Relaxed point defects in KSmP2S6 (P21)

Each is one defect in a periodic cell, named by the atoms that it adds and removes. Nearby atoms may have rearranged, and its site needn't be the most stable one. Unless it was free, the lattice is the bulk crystal's, which may come from another functional.

One interstitial S atom (K6P12S37Sm6, charge +1, atomic moments summing to 0.7 μB), relaxed in r2SCAN:
61
Lattice="6.5476 7.4413 -0.0121 6.07 0 10.0192 7.0251 -7.4413 -10.0434" pbc="T T T"
S 9.537 -2.123 -8.201
S 7.538 -5.238 -7.539
S 12.545 -1.608 -7.294
P 11.525 0.067 -6.953
K 5.526 -3.574 -5.063
S 11.358 0.714 -5.123
K 12.056 -3.859 -4.996
K 14.666 -0.028 -5.011
K 8.01 0.069 -4.889
S 8.956 -3.124 -4.797
P 8.657 -3.764 -2.962
P 8.618 3.617 -2.926
S 13.859 2.198 -2.751
S 6.041 -1.505 -2.562
S 7.237 2.187 -2.647
S 12.609 -1.483 -2.55
S 10.266 -4.281 -1.782
P 7.77 -2.107 -1.774
S 10.253 3.09 -1.8
P 14.288 -2.17 -1.732
S 2.716 -0.749 -1.687
S 9.237 -0.678 -1.747
P 7.776 5.284 -1.714
S 15.762 -0.771 -1.491
S 12.186 0.769 -0.165
S 12.157 -6.799 -0.079
S 5.729 0.594 -0.138
Sm 8.43 1.635 -0.06
Sm 14.892 1.788 -0.114
S 13.81 -3.154 0.027
Sm 4.66 -2.128 0.008
Sm 11.136 -2.018 -0.012
Sm 1.897 1.541 -0.034
Sm 4.751 5.215 -0.017
S 7.466 -2.928 0.078
S 7.478 4.447 0.137
S 10.405 -4.428 1.647
S 3.932 2.838 1.614
S 10.33 3.002 1.638
P 11.88 -5.843 1.697
S 9.374 -0.585 1.735
P 5.403 1.421 1.697
P 11.836 1.628 1.663
S 2.845 -0.663 1.76
S 15.573 -0.132 2.213
S 13.519 2.363 2.448
S 7.075 2.132 2.508
S 12.367 -1.507 2.59
S 5.801 -1.694 2.669
P 4.491 -0.2 2.91
P 11.007 -0.055 2.87
S 4.221 0.444 4.749
S 10.728 0.534 4.723
K 7.588 -0.07 5.013
K 11.558 3.699 5.018
S 14.961 4.226 5.246
S 8.424 4.25 5.28
P 8.144 3.604 7.111
S 6.809 2.124 7.364
S 12.134 5.931 7.503
S 9.759 3.078 8.275

One interstitial S atom (K6P12S37Sm6, charge -1, atomic moments summing to 0.6 μB), loosely relaxed in r2SCAN:
61
Lattice="6.5476 7.4413 -0.0121 6.07 0 10.0192 7.0251 -7.4413 -10.0434" pbc="T T T"
Sm 11.816 -1.899 -9.954
S 7.358 -5.129 -7.56
S 12.618 -1.555 -7.081
P 11.331 -0.026 -7.018
S 11.049 0.716 -5.212
K 14.62 0.036 -5.089
K 5.526 -3.671 -4.997
K 7.998 -0.013 -5.034
K 12.052 -3.806 -4.879
S 8.881 -3.127 -4.819
P 8.592 -3.749 -2.973
P 8.695 3.6 -2.947
S 7.359 2.112 -2.722
S 13.86 2.173 -2.723
S 12.631 -1.506 -2.53
S 6.04 -1.449 -2.509
S 10.232 -4.209 -1.827
S 2.837 -0.818 -1.751
S 10.33 3.077 -1.804
P 14.333 -2.158 -1.704
P 7.749 -2.117 -1.729
S 9.262 -0.737 -1.693
P 7.845 5.25 -1.738
S 15.792 -0.73 -1.638
S 11.465 -6.324 -0.184
S 5.68 0.724 -0.093
S 12.256 0.697 -0.137
Sm 8.475 1.619 -0.082
Sm 4.661 -2.087 0.04
Sm 11.239 -2.064 0.025
Sm 2.109 1.663 -0.019
Sm 15.073 1.689 -0.034
S 7.407 -2.984 0.087
S 13.972 -3.03 0.108
S 7.539 4.297 0.073
S 6.896 7.18 0.312
S 10.418 2.979 1.627
S 9.396 -0.599 1.722
P 5.415 1.587 1.748
P 11.899 1.568 1.677
S 3.972 3.033 1.729
P 11.641 -5.721 1.786
S 15.818 -0.601 1.83
S 2.916 -0.533 1.837
S 10.21 -4.26 1.864
S 7.15 2.192 2.517
S 13.587 2.23 2.497
S 5.879 -1.584 2.692
S 12.348 -1.555 2.671
P 11.008 -0.08 2.883
P 4.572 -0.087 2.965
S 10.707 0.564 4.718
S 4.275 0.516 4.818
K 11.614 3.699 4.995
K 7.603 -0.064 5.082
S 15.031 4.233 5.226
S 8.444 4.279 5.289
P 8.222 3.643 7.142
S 6.934 2.116 7.412
S 12.221 5.838 7.401
S 9.896 3.224 8.247

One interstitial S atom (K6P12S37Sm6, charge -3, atomic moments summing to 0.6 μB), loosely relaxed in r2SCAN:
61
Lattice="6.5476 7.4413 -0.0121 6.07 0 10.0192 7.0251 -7.4413 -10.0434" pbc="T T T"
S 7.571 -5.202 -7.417
P 11.455 -0.031 -7.161
S 12.521 -1.736 -7.063
S 11.231 0.788 -5.363
K 5.594 -3.697 -5.316
K 8.166 0.123 -5.156
K 14.576 -0.049 -5.092
S 8.838 -2.979 -4.864
K 11.952 -3.864 -4.824
P 8.549 -3.655 -3.035
P 8.736 3.629 -2.924
S 13.821 2.259 -2.817
S 7.407 2.13 -2.748
S 12.486 -1.571 -2.538
S 5.991 -1.371 -2.542
S 10.187 -4.119 -1.934
P 7.706 -2.039 -1.777
S 10.356 3.116 -1.771
P 14.166 -2.236 -1.691
S 9.234 -0.677 -1.69
P 7.841 5.231 -1.684
S 2.777 -0.791 -1.603
S 15.624 -0.806 -1.617
S 17.634 0.812 -0.597
S 5.761 0.715 -0.051
S 12.203 0.76 -0.133
Sm 8.529 1.641 -0.052
Sm 15.134 1.733 -0.075
S 7.418 -2.914 0.041
Sm 17.801 -1.839 0.016
S 13.814 -3.071 0.144
Sm 11.093 -2.149 0.105
Sm 4.716 -2.042 0.066
S 7.469 4.252 0.08
Sm 1.95 1.709 0.205
S 6.868 7.159 0.68
P 12.108 -6.075 1.35
S 10.4 -4.32 1.604
P 11.915 1.651 1.663
S 10.422 3.066 1.651
S 9.386 -0.517 1.809
P 5.458 1.57 1.793
S 3.994 2.966 1.796
S 3.011 -0.59 1.924
S 15.808 -0.549 1.853
S 13.595 2.333 2.478
S 7.188 2.208 2.553
S 6.007 -1.605 2.734
S 12.382 -1.443 2.668
P 11.042 0.018 2.896
P 4.672 -0.133 3.008
S 10.769 0.666 4.741
S 4.362 0.438 4.875
K 11.577 3.774 5.044
K 7.681 -0.009 5.145
S 15.094 4.294 5.263
S 8.352 4.143 5.358
P 8.1 3.547 7.229
S 6.84 2.009 7.519
S 12.248 5.864 7.45
S 9.787 3.179 8.342

K in place of one Sm atom (K7P12S36Sm5, charge -2), loosely relaxed in r2SCAN:
60
Lattice="6.5476 7.4413 -0.0121 6.07 0 10.0192 7.0251 -7.4413 -10.0434" pbc="T T T"
Sm 11.737 -2.102 -9.967
S 7.609 -5.33 -7.496
S 12.988 -1.581 -7.331
P 11.575 -0.165 -7.081
K 5.61 -3.664 -5.186
S 11.318 0.512 -5.243
K 8.112 0.098 -5.13
K 12.009 -3.644 -4.95
K 14.639 -0.062 -4.939
S 8.939 -2.944 -4.836
P 8.661 -3.714 -3.02
P 8.675 3.67 -2.96
S 13.856 2.272 -2.948
S 7.38 2.157 -2.713
S 6.066 -1.415 -2.601
S 12.716 -1.439 -2.477
S 10.338 -4.159 -1.948
P 7.761 -2.095 -1.777
S 10.319 3.199 -1.834
P 14.4 -2.183 -1.704
S 15.939 -0.882 -1.732
S 2.689 -0.714 -1.676
S 9.276 -0.692 -1.724
P 7.781 5.29 -1.73
S 12.245 -6.763 -0.107
S 5.756 0.709 -0.142
S 11.726 0.871 -0.115
K 14.916 1.525 -0.066
Sm 8.633 1.61 -0.071
Sm 11.174 -2.068 -0.002
Sm 4.736 -2.041 -0.02
Sm 1.857 1.638 0.003
S 13.995 -3.02 0.125
S 7.417 -2.868 0.059
S 7.455 4.408 0.08
P 11.916 -5.898 1.73
S 10.538 -4.431 1.721
S 2.881 -0.593 1.7
P 5.391 1.554 1.679
S 3.912 2.973 1.656
S 10.231 3.139 1.745
S 9.275 -0.696 1.82
P 11.671 1.681 1.762
S 16.026 -0.794 1.9
S 7.088 2.193 2.493
S 12.353 -1.397 2.589
S 13.352 2.283 2.596
S 5.78 -1.598 2.713
P 4.481 -0.085 2.882
P 10.888 -0.053 2.917
S 4.166 0.592 4.706
S 10.608 0.484 4.795
K 7.503 -0.024 5.018
K 11.564 3.641 5.042
S 15.006 4.3 5.212
S 8.429 4.182 5.28
P 8.148 3.563 7.131
S 6.794 2.102 7.363
S 12.125 5.904 7.495
S 9.786 3.028 8.263

K in place of one Sm atom (K7P12S36Sm5, charge -1, atomic moments summing to 0.6 μB), loosely relaxed in r2SCAN:
60
Lattice="6.5476 7.4413 -0.0121 6.07 0 10.0192 7.0251 -7.4413 -10.0434" pbc="T T T"
Sm 11.739 -2.103 -9.977
S 7.596 -5.324 -7.473
S 13.002 -1.572 -7.35
P 11.579 -0.175 -7.076
K 5.479 -3.659 -5.193
S 11.321 0.477 -5.225
K 12.108 -3.715 -5.072
K 8.082 0.147 -5.127
K 14.679 -0.127 -4.975
S 8.949 -2.977 -4.854
S 7.38 -5.167 -2.984
P 8.687 -3.671 -3.003
P 8.659 3.675 -2.959
S 7.367 2.163 -2.695
S 6.083 -1.423 -2.625
S 12.684 -1.481 -2.468
S 10.392 -4.133 -2.011
P 7.765 -2.064 -1.765
S 10.318 3.21 -1.845
P 14.387 -2.201 -1.695
S 15.907 -0.879 -1.74
S 2.697 -0.71 -1.675
S 9.29 -0.688 -1.722
P 7.78 5.3 -1.725
S 12.229 -6.751 -0.097
S 5.751 0.704 -0.149
S 11.735 0.882 -0.119
Sm 8.62 1.629 -0.07
S 7.428 -2.893 0.039
Sm 4.716 -2.038 -0.013
K 14.899 1.477 -0.002
Sm 1.867 1.629 0.009
S 13.998 -3.021 0.143
Sm 11.205 -2.026 0.056
S 7.458 4.417 0.086
P 11.908 -5.886 1.737
S 10.523 -4.422 1.706
S 2.875 -0.588 1.708
P 5.393 1.55 1.673
S 3.914 2.971 1.652
S 10.227 3.147 1.74
S 9.282 -0.688 1.829
P 11.669 1.695 1.761
S 16.02 -0.812 1.927
S 7.092 2.191 2.484
S 12.36 -1.388 2.61
S 13.345 2.309 2.596
S 5.785 -1.598 2.694
P 4.487 -0.087 2.878
P 10.89 -0.039 2.929
S 4.18 0.583 4.707
S 10.614 0.494 4.806
K 7.506 -0.021 5.019
K 11.556 3.665 5.049
S 14.964 4.301 5.208
S 8.419 4.157 5.291
P 8.14 3.544 7.143
S 6.78 2.092 7.384
S 12.122 5.917 7.509
S 9.78 3.023 8.271

K in place of one P atom (K7P11S36Sm6, charge +2), loosely relaxed in r2SCAN:
60
Lattice="6.5476 7.4413 -0.0121 6.07 0 10.0192 7.0251 -7.4413 -10.0434" pbc="T T T"
S 7.584 -5.222 -7.527
S 12.838 -1.557 -7.439
P 11.501 -0.087 -7.15
K 12.258 -3.678 -5.298
S 11.209 0.516 -5.299
K 5.41 -3.741 -5.092
K 14.458 -0.042 -5.118
K 8.031 0.182 -5.069
P 8.607 3.64 -3.023
K 11.119 -6.34 -2.821
S 7.566 -5.201 -2.784
S 8.812 -3.642 -2.847
S 6.096 -1.519 -2.688
S 7.251 2.194 -2.733
S 12.52 -1.521 -2.535
S 2.672 -0.693 -1.856
S 10.25 3.136 -1.884
P 7.769 5.315 -1.825
P 14.225 -2.178 -1.729
P 7.714 -2.025 -1.681
S 9.223 -0.67 -1.69
S 15.647 -0.711 -1.552
S 10.086 -4.059 -1.234
S 5.638 0.738 -0.29
S 12.128 0.879 -0.161
S 12.315 -6.777 -0.095
Sm 4.556 -2.062 -0.108
Sm 1.923 1.666 -0.142
Sm 8.395 1.713 -0.116
Sm 17.766 -2.07 -0.035
S 7.455 4.501 0.023
S 13.909 -3.067 0.079
S 7.294 -2.922 0.077
Sm 11.281 -1.884 0.111
Sm 14.848 1.671 0.149
S 2.753 -0.582 1.539
P 5.302 1.595 1.528
S 3.846 3.034 1.532
S 10.477 -4.432 1.625
S 10.293 3.086 1.624
P 11.942 -5.865 1.707
S 15.938 -0.578 1.732
P 11.77 1.689 1.697
S 9.347 -0.548 1.758
S 6.997 2.207 2.388
S 13.476 2.346 2.523
S 5.68 -1.535 2.602
S 12.359 -1.426 2.701
P 4.361 -0.045 2.667
P 10.952 0.004 2.916
S 3.929 0.765 4.408
K 7.576 -0.075 4.819
S 10.657 0.63 4.751
K 11.549 3.733 4.934
S 14.939 4.242 5.143
S 8.466 4.436 5.225
P 8.184 3.724 7.029
S 6.916 2.168 7.176
S 12.082 5.87 7.399
S 9.789 3.192 8.178

K in place of one P atom (K7P11S36Sm6, charge +4), loosely relaxed in r2SCAN:
60
Lattice="6.5476 7.4413 -0.0121 6.07 0 10.0192 7.0251 -7.4413 -10.0434" pbc="T T T"
P 6.052 -6.006 -8.288
S 7.64 -5.158 -7.496
S 12.984 -1.609 -7.383
P 11.659 -0.153 -7.048
K 12.332 -3.78 -5.322
S 11.397 0.598 -5.254
K 14.716 -0.03 -5.198
K 5.425 -3.549 -5.092
K 8.136 0.281 -5.094
S 8.441 -3.672 -3.108
P 8.535 3.665 -3.093
K 11.056 -5.999 -2.767
S 5.973 -1.292 -2.811
S 7.159 2.24 -2.783
S 12.541 -1.505 -2.549
P 7.61 -2.019 -2.055
S 13.586 2.581 -1.973
S 2.631 -0.631 -1.948
S 10.168 3.143 -1.947
P 7.726 5.376 -1.906
P 14.263 -2.137 -1.741
S 9.129 -0.8 -1.684
S 15.679 -0.641 -1.571
S 10.123 -4.271 -0.399
S 6.936 -3.391 -0.44
S 5.502 0.816 -0.336
S 12.087 0.963 -0.185
Sm 2.049 1.695 -0.152
Sm 8.284 1.722 -0.197
S 12.414 -6.82 -0.09
Sm 4.234 -2.082 -0.136
S 7.543 4.575 -0.022
Sm 4.715 5.337 0.018
S 14.012 -3.005 0.09
Sm 11.397 -1.843 0.058
Sm 14.84 1.304 0.445
P 5.313 1.598 1.528
S 10.477 -4.551 1.591
S 3.861 3.034 1.648
S 10.174 3.084 1.631
S 9.388 -0.592 1.667
S 2.744 -0.532 1.687
P 11.684 1.748 1.699
S 16.047 -0.746 1.941
S 5.823 -1.618 2.241
S 7.045 2.19 2.323
S 12.45 -1.338 2.616
P 4.516 -0.138 2.633
S 13.378 2.402 2.557
P 10.946 0 2.872
S 4.349 0.344 4.539
S 10.657 0.62 4.699
K 7.598 -0.078 4.77
K 11.527 3.874 4.88
S 14.906 4.227 5.067
S 8.458 4.412 5.209
P 8.21 3.752 7.03
S 6.943 2.204 7.236
S 12.012 5.956 7.428
S 9.829 3.243 8.177

K in place of one P atom (K7P11S36Sm6, charge -2), relaxed in r2SCAN:
60
Lattice="6.5476 7.4413 -0.0121 6.07 0 10.0192 7.0251 -7.4413 -10.0434" pbc="T T T"
P 5.871 -5.902 -8.176
S 7.635 -5.332 -7.364
S 12.538 -1.774 -7.309
P 11.413 -0.11 -7.07
K 14.803 -0.668 -5.722
S 11.188 0.449 -5.197
K 5.273 -3.744 -4.996
K 7.995 0.159 -4.831
K 11.749 -3.616 -4.639
S 8.561 -2.766 -3.971
K 8.95 -5.746 -3.849
P 8.481 3.83 -2.959
S 7.149 2.353 -2.752
S 5.896 -1.56 -2.651
S 12.728 -1.432 -2.601
P 7.38 -2.923 -2.352
S 13.229 2.607 -2.173
S 10.134 3.316 -1.905
S 9.673 -0.198 -1.793
P 14.383 -2.123 -1.748
S 15.827 -0.663 -1.737
P 7.661 5.427 -1.672
S 2.646 -0.652 -1.635
S 10.461 -4.422 -1.541
S 7.824 -2.62 -0.278
Sm 10.882 -2.017 -0.277
Sm 8.559 1.558 -0.256
S 5.715 0.721 -0.218
Sm 4.84 -2.107 -0.13
S 12.327 -6.798 0.048
Sm 17.647 -2.054 0.016
Sm 1.875 1.68 0.002
Sm 15.082 2.01 0.022
S 14.105 -2.936 0.098
S 12.653 0.444 0.071
S 7.32 4.514 0.108
S 10.576 2.897 1.367
S 2.958 -0.685 1.641
P 5.413 1.564 1.612
S 3.872 2.916 1.65
S 15.884 -0.432 1.722
P 12.075 1.503 1.681
S 9.451 -0.546 1.814
S 10.558 -4.425 1.893
S 7.072 2.232 2.448
S 5.955 -1.594 2.548
S 13.633 2.395 2.575
P 4.592 -0.151 2.757
S 12.387 -1.58 2.89
P 11.102 -0.075 2.948
S 4.286 0.424 4.639
S 10.751 0.733 4.725
K 11.621 3.823 4.881
K 7.659 0.191 4.981
S 8.473 4.002 5.236
S 14.823 4.523 5.23
P 8.186 3.586 7.145
S 6.787 2.178 7.425
S 12.019 6.094 7.554
S 9.821 3.079 8.261

K in place of one P atom (K7P11S36Sm6, charge -4), loosely relaxed in r2SCAN:
60
Lattice="6.5476 7.4413 -0.0121 6.07 0 10.0192 7.0251 -7.4413 -10.0434" pbc="T T T"
Sm 11.656 -2.016 -9.868
S 10.521 -3.949 -7.862
S 7.442 -5.142 -7.268
S 12.818 -1.438 -7.322
P 11.385 -0.03 -7.092
S 9.566 -2.838 -6.365
K 12.466 -3.762 -5.252
S 11.034 0.492 -5.223
K 14.416 -0.166 -4.852
K 7.95 -0.143 -4.931
K 5.431 -3.877 -4.789
K 9.44 -4.6 -4.063
P 8.592 3.709 -2.912
S 13.639 1.909 -2.678
S 7.274 2.212 -2.73
S 6.008 -1.55 -2.619
S 12.607 -1.638 -2.566
P 7.845 -2.369 -2.036
S 10.24 3.153 -1.838
S 15.794 -0.776 -1.661
S 9.205 -0.699 -1.655
P 7.733 5.351 -1.669
P 14.285 -2.16 -1.65
S 2.64 -0.677 -1.621
S 10.443 -4.28 -1.381
Sm 14.862 1.849 -0.373
S 5.942 0.447 -0.193
Sm 4.77 -2.071 -0.104
S 12.003 0.738 -0.09
Sm 8.534 1.561 -0.073
S 7.407 -2.958 -0.029
S 12.34 -6.648 0.069
Sm 11.024 -2.151 0.052
S 7.399 4.427 0.12
S 13.89 -2.872 0.212
Sm 1.878 1.855 0.336
P 5.286 1.646 1.409
S 15.96 -0.369 1.577
S 2.846 -0.549 1.703
P 11.788 1.558 1.74
S 10.362 3.035 1.679
P 11.82 -5.778 1.862
S 10.359 -4.389 1.918
S 9.261 -0.608 1.882
S 7.023 2.204 2.378
S 13.513 2.165 2.529
S 5.781 -1.547 2.644
P 4.514 0.013 2.757
S 12.234 -1.537 2.851
P 10.899 -0.059 2.987
S 4.211 0.591 4.652
S 10.596 0.658 4.811
K 11.691 3.72 4.893
K 7.502 0.035 4.994
S 14.951 4.396 5.274
S 8.611 4.224 5.461
P 8.218 3.602 7.306
S 6.893 2.125 7.476
S 12.075 5.963 7.543
S 9.807 3.122 8.538

K in place of one P atom (K7P11S36Sm6, charge +1, atomic moments summing to 0.6 μB), loosely relaxed in r2SCAN:
60
Lattice="6.5476 7.4413 -0.0121 6.07 0 10.0192 7.0251 -7.4413 -10.0434" pbc="T T T"
S 7.578 -5.216 -7.485
S 12.85 -1.56 -7.419
P 11.493 -0.103 -7.125
S 11.186 0.44 -5.256
K 12.218 -3.638 -5.225
K 14.45 -0.023 -5.051
K 7.998 0.12 -5.095
K 5.435 -3.773 -4.984
S 8.5 -3.542 -3.189
P 8.615 3.65 -3.02
K 11.16 -6.342 -2.813
S 7.267 2.191 -2.763
S 13.995 2.242 -2.779
S 5.986 -1.404 -2.636
S 12.565 -1.516 -2.545
S 10.251 3.135 -1.883
P 7.677 -2.072 -1.819
S 2.644 -0.679 -1.822
S 9.197 -0.716 -1.752
P 7.765 5.309 -1.806
P 14.254 -2.159 -1.713
S 15.685 -0.701 -1.559
S 10.241 -4.086 -1.255
S 5.642 0.766 -0.272
S 12.193 0.81 -0.187
Sm 4.574 -2.05 -0.123
Sm 1.894 1.692 -0.094
Sm 8.416 1.671 -0.141
S 12.291 -6.739 -0.042
S 7.273 -2.954 -0.029
Sm 17.766 -2.049 -0.003
S 7.452 4.476 0.033
S 13.944 -3.035 0.101
Sm 11.227 -1.987 0.077
Sm 14.939 1.786 0.056
P 5.315 1.614 1.548
S 2.765 -0.575 1.552
P 11.814 1.647 1.64
S 3.851 3.045 1.571
S 10.33 3.051 1.565
S 15.944 -0.567 1.733
S 9.342 -0.55 1.721
P 11.907 -5.837 1.777
S 10.445 -4.429 1.822
S 7.015 2.218 2.399
S 13.497 2.328 2.487
S 5.702 -1.533 2.584
S 12.32 -1.48 2.708
P 4.381 -0.044 2.669
P 10.961 -0.009 2.876
S 3.955 0.737 4.424
S 10.652 0.658 4.699
K 7.589 -0.054 4.824
K 11.58 3.727 4.899
S 14.957 4.279 5.156
S 8.498 4.434 5.254
P 8.212 3.731 7.065
S 6.942 2.176 7.203
S 12.076 5.855 7.421
S 9.806 3.193 8.226

K in place of one P atom (K7P11S36Sm6, charge +3, atomic moments summing to 0.6 μB), loosely relaxed in r2SCAN:
60
Lattice="6.5476 7.4413 -0.0121 6.07 0 10.0192 7.0251 -7.4413 -10.0434" pbc="T T T"
P 6.031 -5.986 -8.318
S 7.618 -5.178 -7.484
S 12.822 -1.582 -7.4
P 11.514 -0.09 -7.127
K 12.26 -3.733 -5.303
S 11.227 0.635 -5.325
K 14.533 -0.078 -5.168
K 8.034 0.183 -5.051
K 5.405 -3.614 -4.983
S 8.481 -3.548 -3.203
P 8.592 3.658 -3.047
K 11.087 -6.158 -2.768
S 7.241 2.206 -2.751
S 7.72 -5.312 -2.748
S 12.517 -1.532 -2.568
S 6.039 -1.41 -2.642
S 2.675 -0.691 -1.863
S 10.237 3.148 -1.913
P 14.233 -2.167 -1.757
P 7.752 5.336 -1.839
P 7.674 -2.097 -1.745
S 9.203 -0.768 -1.729
S 15.621 -0.657 -1.59
S 10.292 -4.267 -0.585
S 5.583 0.765 -0.289
S 12.034 0.953 -0.194
Sm 2.036 1.672 -0.166
Sm 8.372 1.691 -0.155
S 12.441 -6.838 -0.094
Sm 4.51 -2.06 -0.104
S 7.218 -3.04 -0.022
Sm 17.762 -2.088 -0.044
S 7.448 4.509 0.008
S 13.976 -3.033 0.071
Sm 11.36 -1.794 0.074
Sm 14.716 1.596 0.199
S 10.496 -4.485 1.43
S 2.748 -0.562 1.6
P 5.313 1.589 1.555
S 3.86 3.036 1.583
S 10.222 3.103 1.642
S 9.343 -0.58 1.717
S 15.965 -0.566 1.738
P 11.69 1.713 1.702
S 7.028 2.199 2.369
S 5.713 -1.551 2.523
S 13.4 2.349 2.549
S 12.37 -1.387 2.683
P 4.396 -0.067 2.7
P 10.913 0.001 2.908
S 4.048 0.649 4.5
S 10.624 0.616 4.742
K 7.53 -0.059 4.832
K 11.531 3.776 4.947
S 14.918 4.257 5.116
S 8.454 4.406 5.198
P 8.199 3.729 7.015
S 6.943 2.172 7.211
S 12.067 5.93 7.408
S 9.826 3.22 8.149

K in place of one P atom (K7P11S36Sm6, charge -1, atomic moments summing to 0.6 μB), relaxed in r2SCAN:
60
Lattice="6.5476 7.4413 -0.0121 6.07 0 10.0192 7.0251 -7.4413 -10.0434" pbc="T T T"
S 7.609 -5.335 -7.39
S 12.542 -1.753 -7.341
P 11.402 -0.105 -7.078
K 14.834 -0.69 -5.794
S 11.198 0.469 -5.208
K 5.285 -3.72 -4.989
K 8.019 0.125 -4.888
K 11.882 -3.698 -4.764
K 8.887 -5.78 -3.872
S 8.731 -2.763 -3.86
P 8.489 3.793 -2.965
S 5.977 -1.545 -2.665
S 7.165 2.313 -2.745
S 12.658 -1.471 -2.595
P 7.466 -2.881 -2.307
S 13.261 2.673 -2.084
S 10.141 3.283 -1.893
P 14.325 -2.135 -1.752
S 2.661 -0.675 -1.654
S 15.773 -0.67 -1.72
S 9.683 -0.217 -1.688
P 7.672 5.409 -1.69
S 10.472 -4.427 -1.557
S 7.942 -2.538 -0.274
S 5.701 0.747 -0.218
Sm 8.499 1.628 -0.181
Sm 4.862 -2.099 -0.146
Sm 10.994 -2.041 -0.112
S 12.265 -6.751 0.004
Sm 17.652 -2.049 -0.002
S 12.564 0.494 0.028
Sm 1.869 1.66 -0.011
S 14.024 -2.957 0.091
Sm 15.072 1.945 0.051
S 7.324 4.513 0.102
S 10.543 2.943 1.413
S 2.968 -0.693 1.611
P 5.382 1.575 1.617
S 15.864 -0.455 1.728
P 12.031 1.537 1.676
S 3.842 2.925 1.655
P 11.913 -5.896 1.826
S 9.423 -0.513 1.842
S 10.519 -4.42 1.884
S 5.962 -1.585 2.532
S 7.042 2.251 2.458
S 13.624 2.411 2.529
S 12.356 -1.579 2.801
P 4.586 -0.155 2.752
P 11.084 -0.053 2.95
S 4.275 0.407 4.637
S 10.803 0.708 4.752
K 11.615 3.829 4.891
K 7.68 0.169 4.975
S 8.457 4.002 5.24
S 14.828 4.481 5.224
P 8.163 3.584 7.147
S 6.79 2.149 7.415
S 12.03 6.084 7.542
S 9.796 3.101 8.277

K in place of one P atom (K7P11S36Sm6, charge -3, atomic moments summing to 0.6 μB), loosely relaxed in r2SCAN:
60
Lattice="6.5476 7.4413 -0.0121 6.07 0 10.0192 7.0251 -7.4413 -10.0434" pbc="T T T"
Sm 11.677 -1.942 -9.864
S 10.564 -3.924 -7.857
S 7.468 -5.054 -7.262
S 12.874 -1.392 -7.312
P 11.457 0.015 -7.039
S 9.662 -2.875 -6.28
K 12.615 -3.794 -5.374
S 11.128 0.555 -5.17
K 5.288 -3.753 -4.976
K 14.45 -0.064 -4.882
K 8.036 -0.237 -4.816
K 9.728 -4.743 -4.037
P 8.51 3.673 -2.933
S 7.182 2.183 -2.748
S 7.149 -4.862 -2.575
S 5.932 -1.735 -2.648
S 12.619 -1.52 -2.591
P 7.52 -2.84 -1.95
S 10.161 3.087 -1.874
P 14.292 -2.045 -1.651
S 9.214 -0.839 -1.676
S 2.606 -0.698 -1.668
P 7.686 5.341 -1.687
S 15.741 -0.584 -1.637
S 10.382 -4.293 -1.295
S 5.847 0.336 -0.276
Sm 8.476 1.384 -0.202
Sm 4.588 -2.152 -0.084
S 12.231 0.711 -0.083
Sm 11.058 -2.092 0.01
Sm 14.997 1.88 0.019
S 12.365 -6.599 0.081
S 7.239 -3.05 0.106
S 7.37 4.42 0.103
S 13.925 -2.795 0.197
Sm 1.935 1.92 0.336
P 5.245 1.557 1.328
S 10.329 2.92 1.589
S 2.772 -0.55 1.702
S 15.975 -0.357 1.701
P 11.838 1.543 1.726
S 9.316 -0.658 1.843
P 11.867 -5.743 1.876
S 10.373 -4.364 1.947
S 7.008 2.091 2.258
S 5.711 -1.634 2.584
S 13.496 2.188 2.637
P 4.487 -0.047 2.708
S 12.307 -1.54 2.831
P 10.943 -0.093 2.957
S 4.261 0.522 4.614
S 10.606 0.618 4.775
K 11.632 3.698 4.898
K 7.502 0.002 4.953
S 14.851 4.367 5.252
S 8.634 4.364 5.467
P 8.237 3.72 7.303
S 6.923 2.228 7.462
S 12.031 5.989 7.544
S 9.817 3.229 8.54

K in place of one S atom (K7P12S35Sm6, charge +1), loosely relaxed in r2SCAN:
60
Lattice="6.5476 7.4413 -0.0121 6.07 0 10.0192 7.0251 -7.4413 -10.0434" pbc="T T T"
S 7.537 -5.386 -7.412
S 12.702 -1.657 -7.305
P 11.413 -0.133 -7.122
K 9.033 -2.837 -6.398
S 11.003 0.377 -5.264
K 12.25 -3.87 -4.887
K 14.526 -0.142 -4.926
K 7.846 0.405 -4.897
K 5.275 -3.874 -4.843
P 8.815 -3.709 -3.025
P 8.571 3.661 -2.864
S 13.976 2.237 -2.806
S 6.12 -1.498 -2.574
S 12.607 -1.547 -2.49
S 7.182 2.255 -2.53
P 7.854 -2.12 -1.777
S 10.243 3.129 -1.79
S 10.332 -4.257 -1.677
P 14.314 -2.19 -1.676
S 15.775 -0.759 -1.675
S 2.753 -0.719 -1.666
S 9.283 -0.647 -1.677
P 7.786 5.35 -1.664
S 12.217 -6.725 -0.068
S 5.698 0.709 -0.097
S 12.235 0.711 -0.145
Sm 14.982 1.722 -0.121
Sm 4.741 -2.073 0.006
Sm 17.796 -2.069 -0.024
Sm 1.901 1.591 -0.008
Sm 8.439 1.684 0
S 7.504 -2.958 0.069
Sm 11.195 -2.056 0.05
S 13.951 -3.056 0.154
S 7.46 4.516 0.174
S 15.916 -0.555 1.628
S 3.868 2.963 1.631
S 10.439 3.017 1.636
S 10.425 -4.455 1.742
S 2.862 -0.644 1.736
P 5.355 1.54 1.733
P 11.906 1.589 1.672
P 11.858 -5.895 1.763
S 9.39 -0.554 1.775
S 13.623 2.249 2.444
S 7.036 2.222 2.556
S 5.819 -1.56 2.7
S 12.288 -1.566 2.782
P 4.449 -0.111 2.918
P 10.998 -0.021 2.934
S 4.093 0.543 4.745
S 10.686 0.677 4.744
K 7.592 -0.042 5.021
K 11.529 3.826 5.031
S 8.423 4.229 5.32
S 14.85 4.222 5.277
P 8.171 3.592 7.166
S 6.861 2.087 7.398
S 12.149 6.008 7.545
S 9.804 3.106 8.304
